Relaxed structures: I-42d CuAlS2(110) on I-4 Cu2ZnSnS4(100)

3 cells of CuAlS2(110) on 2 of Cu2ZnSnS4(100), with [001] along [010]; the film is strained by +3.3% and −3.8% in the plane and −0.5% along its normal. The learned potential PET-MAD placed the film on the substrate, for up to three pairs of terminations. DFT then relaxed up to 6 Å on each side of the interface, with the rest of the substrate held and the rest of the film rigid, and the same atoms of each slab alone.

The interface (30 Al, 66 Cu, 132 S, 18 Sn and 18 Zn atoms), relaxed in r2SCAN+rVV10:
264
Lattice="-10.7916 0 0 -5.3958 -10.7689 0 0 0 57.6" pbc="T T F"
S -8.948 -5.972 7.24
S -3.553 -5.972 7.24
S -12.818 -4.495 7.344
S -7.422 -4.495 7.344
Sn -8.668 -2.428 8.455
Sn -3.272 -2.428 8.455
Zn -10.8 -5.245 8.63
Zn -5.405 -5.245 8.63
Cu -13.923 -7.44 8.83
Cu -8.528 -7.44 8.83
Cu -10.445 -0.374 9.22
Cu -5.049 -0.374 9.22
S -14.688 -9.36 9.763
S -9.293 -9.36 9.763
S -12.119 -6.691 9.916
S -6.723 -6.691 9.916
S -6.783 -1.472 9.928
S -1.387 -1.472 9.928
S -9.54 -4.029 10.139
S -4.144 -4.029 10.139
Cu -13.482 -5.399 11.233
Cu -8.086 -5.399 11.233
Zn -8.018 -0.018 11.226
Zn -2.622 -0.018 11.226
Sn -10.755 -8.089 11.318
Sn -5.36 -8.089 11.318
Cu -10.842 -2.651 11.381
Cu -5.447 -2.651 11.381
S -12.122 -4.102 12.585
S -6.726 -4.102 12.585
S -9.498 -1.248 12.595
S -4.102 -1.248 12.595
S -12.176 -9.48 12.711
S -6.781 -9.48 12.711
S -9.333 -6.686 12.694
S -3.938 -6.686 12.694
Cu -13.489 -8.077 13.991
Cu -8.094 -8.077 13.991
Zn -10.792 -5.385 13.991
Zn -5.396 -5.385 13.991
Sn -8.094 -2.692 13.991
Sn -2.698 -2.692 13.991
Cu -5.396 0 13.991
Cu 0 0 13.991
S -14.795 -9.469 15.261
S -9.399 -9.469 15.261
S -12.219 -6.684 15.296
S -6.823 -6.684 15.296
S -9.486 -4.085 15.418
S -4.091 -4.085 15.418
S -6.666 -1.3 15.383
S -1.27 -1.3 15.383
Sn -10.792 -8.077 16.689
Sn -5.396 -8.077 16.689
Cu -8.094 -5.385 16.689
Cu -2.698 -5.385 16.689
Cu -10.792 -2.692 16.689
Cu -5.396 -2.692 16.689
Zn -8.094 0 16.689
Zn -2.698 0 16.689
S -12.097 -4.085 17.959
S -6.701 -4.085 17.959
S -9.521 -1.3 17.994
S -4.125 -1.3 17.994
S -12.184 -9.469 18.116
S -6.789 -9.469 18.116
S -9.364 -6.684 18.081
S -3.968 -6.684 18.081
Cu -13.489 -8.077 19.386
Cu -8.094 -8.077 19.386
Zn -10.792 -5.385 19.386
Zn -5.396 -5.385 19.386
Sn -8.094 -2.692 19.386
Sn -2.698 -2.692 19.386
Cu -5.396 0 19.386
Cu 0 0 19.386
S -14.795 -9.469 20.657
S -9.399 -9.469 20.657
S -12.219 -6.684 20.692
S -6.823 -6.684 20.692
S -9.486 -4.085 20.814
S -4.091 -4.085 20.814
S -6.666 -1.3 20.779
S -1.27 -1.3 20.779
Sn -10.792 -8.077 22.084
Sn -5.396 -8.077 22.084
Cu -8.094 -5.385 22.084
Cu -2.698 -5.385 22.084
Cu -10.792 -2.692 22.084
Cu -5.396 -2.692 22.084
Zn -8.094 0 22.084
Zn -2.698 0 22.084
S -12.097 -4.085 23.355
S -6.701 -4.085 23.355
S -9.521 -1.3 23.389
S -4.125 -1.3 23.389
S -12.184 -9.469 23.512
S -6.789 -9.469 23.512
S -9.364 -6.684 23.477
S -3.968 -6.684 23.477
Cu -13.489 -8.077 24.782
Cu -8.094 -8.077 24.782
Zn -10.792 -5.385 24.782
Zn -5.396 -5.385 24.782
Sn -8.094 -2.692 24.782
Sn -2.698 -2.692 24.782
Cu -5.396 0 24.782
Cu 0 0 24.782
S -14.814 -9.444 26.044
S -9.438 -9.44 26.044
S -12.217 -6.693 26.096
S -6.783 -6.722 26.062
S -9.502 -4.073 26.187
S -4.079 -4.103 26.199
S -6.667 -1.293 26.174
S -1.274 -1.298 26.165
Cu -8.02 -5.32 27.378
Sn -10.804 -8.068 27.544
Sn -5.353 -8.048 27.549
Cu -2.744 -5.434 27.505
Cu -10.873 -2.762 27.518
Cu -5.406 -2.725 27.491
Zn -8.175 -0.011 27.467
Zn -2.784 -0.012 27.455
S -6.684 -4.127 28.73
S -3.987 -1.466 28.739
S -9.451 -1.428 28.711
S -9.221 -6.642 28.753
S -12.157 -4.145 28.784
S -6.892 -9.429 28.901
S -3.907 -6.757 28.943
S -12.296 -9.413 28.996
Cu -5.801 -0.513 29.439
Cu -0.415 -0.447 29.532
Zn -10.303 -4.923 29.802
Cu -7.908 -7.854 30.214
Zn -5.276 -5.29 30.15
Sn -7.608 -2.327 30.258
Sn -2.159 -2.323 30.415
Cu -11.496 -9.45 31.114
S -4.052 -3.79 31.424
S -9.395 -3.681 31.412
S -9.673 -8.316 31.519
S -6.229 -6.98 31.469
S -12.588 -9.868 32.998
S -12.375 -6.229 33.148
Cu -8.446 -4.531 33.249
S -1.46 -2.716 33.239
S -6.939 -9.91 33.267
Al -8.485 -8.268 33.341
S -7.168 -6.36 33.285
Al -2.9 -4.387 33.262
S -6.928 -2.728 33.43
Cu -13.528 -8.025 33.742
Cu -2.663 -0.992 33.858
Al -7.949 -0.876 33.976
Cu -11.373 -9.928 34.946
Al -11.154 -6.33 35.035
Al -5.735 -9.886 35.127
Cu -5.808 -6.282 35.068
S -4.267 -4.573 35.099
S -9.829 -8.168 35.16
S -4.379 -8.081 35.21
S -9.715 -4.575 35.151
Cu -11.141 -2.798 35.18
Al -5.615 -2.81 35.217
S -9.784 -0.938 35.196
S -4.404 -0.899 35.219
S -12.434 -9.884 37.028
S -7.022 -9.903 36.999
Al -13.799 -8.08 37.014
Cu -8.461 -8.123 36.986
S -12.392 -6.33 36.961
S -7.028 -6.326 37.018
Al -8.412 -4.552 37.001
Cu -3.022 -4.548 37.012
S -7.016 -2.776 37.013
Cu -8.393 -0.957 37.004
Al -3.006 -0.905 37.013
S -1.649 -2.716 37.051
S -4.336 -8.111 38.841
S -9.732 -4.522 38.841
S -4.336 -0.932 38.841
Al -11.091 -9.906 38.867
Cu -5.734 -9.914 38.878
S -9.718 -8.119 38.895
Cu -11.13 -6.325 38.878
Al -5.695 -6.316 38.867
S -4.322 -4.53 38.895
Al -11.091 -2.726 38.867
Cu -5.734 -2.735 38.878
S -9.718 -0.94 38.895
S -12.416 -9.915 40.702
Cu -13.828 -8.123 40.718
Al -8.393 -8.112 40.73
S -7.02 -6.326 40.702
Cu -8.432 -4.533 40.718
Al -2.998 -4.522 40.73
S -1.624 -2.736 40.702
Al -8.393 -0.933 40.73
Cu -3.036 -0.944 40.718
S -7.034 -9.908 40.756
S -12.43 -6.318 40.756
S -7.034 -2.728 40.756
Cu -11.13 -9.914 42.592
Al -5.695 -9.906 42.581
S -9.732 -8.111 42.555
S -4.322 -8.119 42.609
Al -11.091 -6.316 42.581
Cu -5.734 -6.325 42.592
S -9.718 -4.53 42.609
S -4.336 -4.522 42.555
Cu -11.13 -2.735 42.592
Al -5.695 -2.726 42.581
S -9.732 -0.932 42.555
S -4.322 -0.94 42.609
S -7.02 -9.915 44.416
Al -13.789 -8.112 44.444
Cu -8.432 -8.123 44.432
S -12.416 -6.326 44.416
Al -8.393 -4.522 44.444
Cu -3.036 -4.533 44.432
S -7.02 -2.736 44.416
Cu -8.432 -0.944 44.432
Al -2.998 -0.933 44.444
S -12.43 -9.908 44.47
S -7.034 -6.318 44.47
S -1.639 -2.728 44.47
Al -11.117 -9.89 46.304
S -9.718 -8.127 46.297
S -4.348 -8.097 46.279
Al -5.721 -6.3 46.304
S -9.744 -4.507 46.279
S -4.322 -4.538 46.297
Al -11.117 -2.71 46.304
S -9.718 -0.948 46.297
S -4.348 -0.917 46.279
Cu -5.736 -9.92 46.357
Cu -11.132 -6.33 46.357
Cu -5.736 -2.741 46.357
S -12.511 -9.882 48.081
S -7.115 -6.293 48.081
S -1.719 -2.703 48.081
S -7.096 -9.991 48.191
Al -8.387 -8.155 48.156
S -12.492 -6.401 48.191
Al -2.992 -4.566 48.156
S -7.096 -2.812 48.191
Al -8.387 -0.976 48.156
Cu -14.119 -8.175 48.354
Cu -8.723 -4.585 48.354
Cu -3.327 -0.996 48.354
Cu -10.755 -9.991 49.407
Al -5.24 -9.764 49.413
Cu -5.359 -6.402 49.407
Al -10.636 -6.175 49.413
Cu -10.755 -2.812 49.407
Al -5.24 -2.585 49.413
S -9.681 -8.085 49.969
S -4.285 -4.495 49.969
S -9.681 -0.906 49.969
S -4.339 -8.079 50.375
S -9.735 -4.489 50.375
S -4.339 -0.899 50.375

The strained slab of I-42d CuAlS2(110) alone (30 Al, 30 Cu and 60 S atoms), relaxed in r2SCAN+rVV10:
120
Lattice="-10.7916 0 0 -5.3958 -10.7689 0 0 0 30.72" pbc="T T F"
S -12.407 -9.872 6.62
S -7.012 -6.282 6.621
S -1.616 -2.693 6.62
S -6.975 -9.884 7.033
S -12.371 -6.295 7.033
S -6.975 -2.705 7.033
Cu -13.455 -8.206 7.578
Al -7.932 -7.965 7.58
Cu -8.06 -4.616 7.577
Al -2.536 -4.375 7.58
Cu -2.664 -1.027 7.578
Al -7.932 -0.786 7.58
Cu -11.391 -9.953 8.649
Cu -5.995 -6.363 8.649
Cu -11.391 -2.774 8.649
S -9.783 -8.189 8.819
S -4.387 -4.6 8.819
S -9.783 -1.01 8.819
Al -5.688 -9.947 8.852
S -4.405 -8.089 8.93
Al -11.084 -6.357 8.852
S -9.801 -4.499 8.93
Al -5.688 -2.768 8.852
S -4.405 -0.91 8.93
S -12.429 -9.892 10.732
S -7.01 -9.928 10.712
Al -13.806 -8.1 10.712
Cu -8.429 -8.13 10.668
S -12.406 -6.338 10.712
S -7.033 -6.302 10.732
Al -8.41 -4.51 10.712
Cu -3.033 -4.541 10.669
S -7.01 -2.749 10.712
S -1.637 -2.713 10.732
Cu -8.429 -0.951 10.668
Al -3.014 -0.921 10.712
S -4.329 -8.118 12.546
S -9.724 -4.528 12.546
S -4.329 -0.938 12.546
Al -11.084 -9.912 12.572
Cu -5.727 -9.92 12.583
S -9.711 -8.125 12.6
Cu -11.122 -6.33 12.583
Al -5.688 -6.322 12.572
S -4.315 -4.536 12.6
Al -11.084 -2.732 12.572
Cu -5.727 -2.741 12.583
S -9.711 -0.946 12.6
S -12.409 -9.921 14.407
Cu -13.82 -8.129 14.423
Al -8.386 -8.118 14.435
S -7.013 -6.332 14.407
Cu -8.424 -4.539 14.423
Al -2.99 -4.528 14.435
S -1.617 -2.742 14.407
Al -8.386 -0.939 14.435
Cu -3.029 -0.95 14.423
S -7.027 -9.914 14.461
S -12.423 -6.324 14.461
S -7.027 -2.734 14.461
Cu -11.122 -9.92 16.297
Al -5.688 -9.912 16.285
S -9.724 -8.118 16.26
S -4.315 -8.125 16.314
Al -11.084 -6.322 16.285
Cu -5.727 -6.33 16.297
S -9.711 -4.536 16.314
S -4.329 -4.528 16.26
Cu -11.122 -2.741 16.297
Al -5.688 -2.732 16.285
S -9.724 -0.938 16.26
S -4.315 -0.946 16.314
S -7.013 -9.921 18.121
Al -13.782 -8.118 18.149
Cu -8.424 -8.129 18.137
S -12.409 -6.332 18.121
Al -8.386 -4.528 18.149
Cu -3.029 -4.539 18.137
S -7.013 -2.742 18.121
Cu -8.424 -0.95 18.137
Al -2.99 -0.939 18.149
S -12.423 -9.914 18.175
S -7.027 -6.324 18.175
S -1.631 -2.734 18.175
Al -11.109 -9.896 20.009
S -9.71 -8.133 20.002
S -4.341 -8.103 19.983
Al -5.713 -6.306 20.009
S -9.737 -4.513 19.983
S -4.314 -4.544 20.002
Al -11.109 -2.716 20.009
S -9.71 -0.954 20.002
S -4.341 -0.923 19.983
Cu -5.728 -9.926 20.062
Cu -11.124 -6.336 20.062
Cu -5.728 -2.747 20.062
S -12.503 -9.888 21.786
S -7.107 -6.298 21.786
S -1.711 -2.709 21.786
S -7.088 -9.997 21.896
Al -8.38 -8.161 21.861
S -12.484 -6.407 21.896
Al -2.984 -4.572 21.861
S -7.088 -2.818 21.896
Al -8.38 -0.982 21.861
Cu -14.111 -8.181 22.058
Cu -8.716 -4.591 22.058
Cu -3.32 -1.002 22.058
Cu -10.747 -9.997 23.111
Al -5.233 -9.771 23.118
Cu -5.352 -6.408 23.111
Al -10.628 -6.181 23.118
Cu -10.747 -2.818 23.111
Al -5.233 -2.591 23.118
S -9.674 -8.091 23.674
S -4.278 -4.501 23.674
S -9.674 -0.912 23.674
S -4.332 -8.085 24.08
S -9.727 -4.495 24.08
S -4.332 -0.905 24.08

The interface (30 Al, 66 Cu, 132 S, 18 Sn and 18 Zn atoms), relaxed in r2SCAN+rVV10:
264
Lattice="-10.7916 0 0 -5.3958 -10.7689 0 0 0 57.6" pbc="T T F"
S -9.363 -1.145 7.207
S -3.967 -1.145 7.207
S -12.25 -4.185 7.272
S -6.854 -4.185 7.272
Sn -8.13 -2.612 8.521
Sn -2.735 -2.612 8.521
Cu -10.537 -0.578 8.914
Cu -5.141 -0.578 8.914
Zn -11.04 -4.8 8.972
Zn -5.644 -4.8 8.972
Cu -13.501 -8.094 9.739
Cu -8.105 -8.094 9.739
S -14.947 -9.603 10.065
S -9.551 -9.603 10.065
S -12.049 -6.605 10.117
S -6.653 -6.605 10.117
S -9.369 -4.021 10.215
S -3.973 -4.021 10.215
S -6.733 -1.389 10.196
S -1.338 -1.389 10.196
Cu -13.458 -5.397 11.492
Cu -8.063 -5.397 11.492
Cu -10.773 -2.719 11.476
Cu -5.377 -2.719 11.476
Zn -8.083 -0.05 11.49
Zn -2.687 -0.05 11.49
Sn -10.763 -8.093 11.581
Sn -5.367 -8.093 11.581
S -12.086 -4.082 12.792
S -6.69 -4.082 12.792
S -9.53 -1.307 12.83
S -4.134 -1.307 12.83
S -9.329 -6.659 12.926
S -3.933 -6.659 12.926
S -12.212 -9.489 12.955
S -6.816 -9.489 12.955
Cu -13.489 -8.077 14.218
Cu -8.094 -8.077 14.218
Zn -10.792 -5.385 14.218
Zn -5.396 -5.385 14.218
Sn -8.094 -2.692 14.218
Sn -2.698 -2.692 14.218
Cu -5.396 0 14.218
Cu 0 0 14.218
S -14.795 -9.469 15.489
S -9.399 -9.469 15.489
S -12.219 -6.684 15.523
S -6.823 -6.684 15.523
S -9.486 -4.085 15.646
S -4.091 -4.085 15.646
S -6.666 -1.3 15.611
S -1.27 -1.3 15.611
Sn -10.792 -8.077 16.916
Sn -5.396 -8.077 16.916
Cu -8.094 -5.385 16.916
Cu -2.698 -5.385 16.916
Cu -10.792 -2.692 16.916
Cu -5.396 -2.692 16.916
Zn -8.094 0 16.916
Zn -2.698 0 16.916
S -12.097 -4.085 18.186
S -6.701 -4.085 18.186
S -9.521 -1.3 18.221
S -4.125 -1.3 18.221
S -12.184 -9.469 18.344
S -6.789 -9.469 18.344
S -9.364 -6.684 18.309
S -3.968 -6.684 18.309
Cu -13.489 -8.077 19.614
Cu -8.094 -8.077 19.614
Zn -10.792 -5.385 19.614
Zn -5.396 -5.385 19.614
Sn -8.094 -2.692 19.614
Sn -2.698 -2.692 19.614
Cu -5.396 0 19.614
Cu 0 0 19.614
S -14.795 -9.469 20.884
S -9.399 -9.469 20.884
S -12.219 -6.684 20.919
S -6.823 -6.684 20.919
S -9.486 -4.085 21.042
S -4.091 -4.085 21.042
S -6.666 -1.3 21.007
S -1.27 -1.3 21.007
Sn -10.792 -8.077 22.312
Sn -5.396 -8.077 22.312
Cu -8.094 -5.385 22.312
Cu -2.698 -5.385 22.312
Cu -10.792 -2.692 22.312
Cu -5.396 -2.692 22.312
Zn -8.094 0 22.312
Zn -2.698 0 22.312
S -12.097 -4.085 23.582
S -6.701 -4.085 23.582
S -9.521 -1.3 23.617
S -4.125 -1.3 23.617
S -12.184 -9.469 23.739
S -6.789 -9.469 23.739
S -9.364 -6.684 23.705
S -3.968 -6.684 23.705
Cu -13.489 -8.077 25.01
Cu -8.094 -8.077 25.01
Zn -10.792 -5.385 25.01
Zn -5.396 -5.385 25.01
Sn -8.094 -2.692 25.01
Sn -2.698 -2.692 25.01
Cu -5.396 0 25.01
Cu 0 0 25.01
S -14.755 -9.508 26.267
S -9.36 -9.497 26.283
S -12.243 -6.66 26.313
S -6.873 -6.655 26.294
S -9.486 -4.074 26.441
S -4.001 -4.149 26.437
S -6.728 -1.253 26.405
S -1.29 -1.304 26.43
Cu -5.37 -2.707 27.497
Sn -10.818 -8.103 27.642
Sn -5.445 -8.126 27.596
Cu -10.755 -2.665 27.712
Cu -8.113 -5.395 27.755
Zn -2.749 -0.057 27.796
Zn -8.197 -0.041 27.839
Cu -13.336 -5.351 27.862
S -6.667 -3.989 28.844
S -4.127 -6.652 29.023
S -4.215 -1.441 28.993
S -9.545 -6.598 29.107
S -11.871 -4.065 29.133
S -12.011 -9.585 29.176
S -6.652 -9.581 29.18
S -9.679 -1.281 29.159
Cu -8.092 -8.071 29.527
Cu -13.502 -8.127 29.58
Zn -5.22 -4.957 30.283
Sn -7.894 -2.447 30.429
Sn -2.684 -2.734 30.454
Cu -5.714 -0.656 30.477
Zn -10.615 -5.245 30.811
Cu -0.123 -0.065 30.807
S -3.348 -4.768 31.511
S -8.381 -4.567 31.513
S -2.183 -0.79 31.723
S -7.537 -0.519 31.75
S -5.096 -9.805 32.924
S -10.803 -6.115 33.031
S -5.202 -2.495 33.2
S -10.449 -9.722 33.29
S -5.339 -6.222 33.42
S -10.607 -2.577 33.351
Cu -9.151 -0.807 33.395
Al -3.789 -0.84 33.424
Al -9.4 -4.427 33.528
Cu -4.003 -4.323 33.654
Cu -9.504 -7.741 33.775
Al -4.289 -8.087 33.946
Cu -6.268 -9.72 34.906
Al -11.81 -9.787 35.084
S -13.193 -7.967 35.11
Cu -11.822 -6.127 35.104
Cu -6.386 -2.542 35.109
S -7.839 -7.954 35.225
S -7.903 -4.307 35.206
S -2.433 -4.333 35.243
Al -11.877 -2.51 35.19
S -7.828 -0.764 35.24
S -2.403 -0.695 35.215
Al -6.572 -6.09 35.263
S -10.588 -9.733 37.006
S -5.181 -9.739 37.013
Al -9.197 -7.976 37.043
Cu -14.537 -7.94 36.975
S -10.572 -6.179 37.032
S -5.157 -6.131 37.037
Al -3.792 -4.334 37.041
S -10.56 -2.522 37.036
Al -9.177 -0.745 37.035
Cu -3.767 -0.748 37.038
Cu -9.207 -4.351 37.075
S -5.167 -2.56 37.061
Cu -11.854 -9.725 38.903
Al -6.498 -9.734 38.891
S -13.266 -7.931 38.92
S -7.857 -7.938 38.865
Al -11.893 -6.144 38.891
Cu -6.459 -6.136 38.903
S -7.87 -4.341 38.92
S -2.461 -4.349 38.865
Al -6.498 -2.554 38.891
Cu -11.854 -2.546 38.903
S -7.857 -0.759 38.865
S -2.475 -0.751 38.92
S -5.173 -9.724 40.727
Cu -9.157 -7.927 40.742
S -10.568 -6.135 40.727
Cu -3.761 -4.337 40.742
S -5.173 -2.545 40.727
Cu -9.157 -0.748 40.742
S -10.554 -9.732 40.781
Al -14.591 -7.938 40.754
S -5.159 -6.142 40.781
Al -9.195 -4.348 40.754
S -10.554 -2.553 40.781
Al -3.799 -0.759 40.754
Al -11.893 -9.734 42.605
Cu -6.459 -9.725 42.617
S -13.253 -7.938 42.579
S -7.87 -7.931 42.634
Cu -11.854 -6.136 42.617
Al -6.498 -6.144 42.605
S -7.857 -4.349 42.579
S -2.475 -4.341 42.634
Al -11.893 -2.554 42.605
Cu -6.459 -2.546 42.617
S -7.87 -0.751 42.634
S -2.461 -0.759 42.579
S -10.568 -9.724 44.441
S -5.173 -6.135 44.441
S -10.568 -2.545 44.441
S -5.159 -9.732 44.495
Cu -14.553 -7.927 44.456
Al -9.195 -7.938 44.468
S -10.554 -6.142 44.495
Cu -9.157 -4.337 44.456
Al -3.799 -4.348 44.468
S -5.159 -2.553 44.495
Al -9.195 -0.759 44.468
Cu -3.761 -0.748 44.456
Al -6.472 -9.75 46.328
S -7.844 -7.953 46.303
S -13.267 -7.923 46.322
Al -11.868 -6.16 46.328
S -2.449 -4.364 46.303
S -7.871 -4.333 46.322
Al -6.472 -2.571 46.328
S -7.844 -0.774 46.303
S -2.475 -0.743 46.322
Cu -11.853 -9.719 46.382
Cu -6.457 -6.13 46.382
Cu -11.853 -2.54 46.382
S -5.078 -9.757 48.105
S -10.474 -6.168 48.105
S -5.078 -2.578 48.105
S -10.493 -9.649 48.216
Al -14.597 -7.895 48.181
S -5.097 -6.059 48.216
Al -9.201 -4.305 48.181
S -10.493 -2.469 48.216
Al -3.806 -0.715 48.181
Cu -8.866 -7.875 48.378
Cu -3.47 -4.285 48.378
Cu -8.866 -0.696 48.378
Al -12.349 -9.875 49.438
Cu -6.834 -9.648 49.431
Al -6.953 -6.285 49.438
Cu -12.23 -6.059 49.431
Al -1.557 -2.696 49.438
Cu -6.834 -2.469 49.431
S -13.303 -7.965 49.994
S -7.907 -4.375 49.994
S -2.512 -0.786 49.994
S -7.854 -7.971 50.399
S -2.458 -4.382 50.399
S -7.854 -0.792 50.399
